Relaxed point defects in Co14Al (P42/mnm)

Each is one defect in a periodic cell, named by the atoms that it adds and removes. Nearby atoms may have rearranged, and its site needn't be the most stable one. Unless it was free, the lattice is the bulk crystal's, which may come from another functional.

One interstitial O atom (Al6Co84O, net moment 151 μB), relaxed in r2SCAN with the lattice free:
91
Lattice="-0.0537 -0.0167 -13.6098 8.6136 0.0196 13.6437 0.0505 -8.5932 13.5997" pbc="T T T"
Co 0.312 -3.172 -6.785
Co 0.827 -0.861 -6.812
Co 3.151 -0.311 -6.633
Co 0.545 -2.319 -4.555
Co 2.253 -0.612 -4.475
Co 2.685 -2.752 -3.396
Co 1.959 -4.916 -2.268
Co 0.288 -3.174 -2.322
Co 4.828 -2.015 -2.261
Co 0.794 -0.866 -2.283
Co 3.113 -0.326 -2.271
Co 2.687 -2.754 -1.132
Co 0.52 -2.351 -0.08
Co 2.238 -0.594 -0.055
Co 3.423 -5.16 0.005
Co 1.115 -4.626 -0.036
Co 5.087 -3.464 0.007
Co 4.546 -1.168 0.006
Al 8.498 0.002 -0.004
Co 2.686 -2.724 1.123
Co 6.936 -1.588 1.127
Co 1.504 -6.953 1.154
Co 0.705 -1.049 1.992
Co 1.985 -4.797 2.2
Co 3.11 -0.387 2.199
Al 4.285 -4.311 2.298
Co 0.274 -3.219 2.297
Co 4.851 -2.019 2.273
O 1.537 -8.513 3.251
Co 2.74 -2.724 3.425
Co 7.05 -1.588 3.39
Co 1.751 -6.626 3.513
Al 0.097 -8.586 4.409
Co 5.182 -3.443 4.539
Co 4.688 -1.149 4.518
Co 3.465 -5.155 4.573
Co 1.195 -4.565 4.607
Co 0.61 -2.307 4.577
Co 2.453 -0.617 4.806
Co 5.915 -5.861 5.685
Co 2.758 -2.767 5.699
Co 7.096 -1.565 5.676
Co 1.568 -6.994 5.757
Co 3.756 -6.614 6.823
Al 4.338 -4.303 6.819
Co 6.626 -3.701 6.81
Co 4.912 -1.987 6.789
Co 2.039 -4.899 6.857
Co 7.017 -1.567 7.936
Co 1.635 -7.029 7.993
Co 5.874 -5.893 7.958
Co 2.771 -2.722 7.965
Co 4.001 -7.454 9.111
Co 3.479 -5.157 9.089
Co 1.176 -4.604 9.086
Co 7.432 -4.008 9.08
Co 5.151 -3.443 9.083
Co 4.628 -1.15 9.079
Al 8.585 0.001 9.088
Co 1.58 -7.03 10.244
Co 5.884 -5.886 10.216
Co 7.013 -1.596 10.211
Co 5.459 -8.309 11.319
Co 7.742 -7.751 11.336
Co 8.265 -5.449 11.341
Al 4.308 -4.308 11.341
Co 3.737 -6.619 11.368
Co 6.603 -3.719 11.356
Co 1.594 -7.027 12.489
Co 5.851 -5.884 12.489
Co 7.002 -1.571 12.466
Co 6.245 -8.019 13.579
Co 8.004 -6.293 13.59
Co 7.426 -4.006 13.624
Co 3.952 -7.47 13.657
Co 5.901 -5.87 14.748
Co 7.609 -7.708 15.796
Co 5.419 -8.315 15.922
Co 3.785 -6.584 15.854
Co 8.299 -5.488 15.906
Co 6.617 -3.717 15.878
Co 5.933 -5.881 17.032
Co 7.498 -3.989 18.135
Co 6.414 -8.015 18.151
Co 4.144 -7.412 18.185
Co 8.089 -6.278 18.196
Co 5.539 -8.284 20.385
Co 7.843 -7.739 20.404
Co 8.334 -5.428 20.466
Co 6.346 -8.008 22.673
Co 8.072 -6.29 22.7
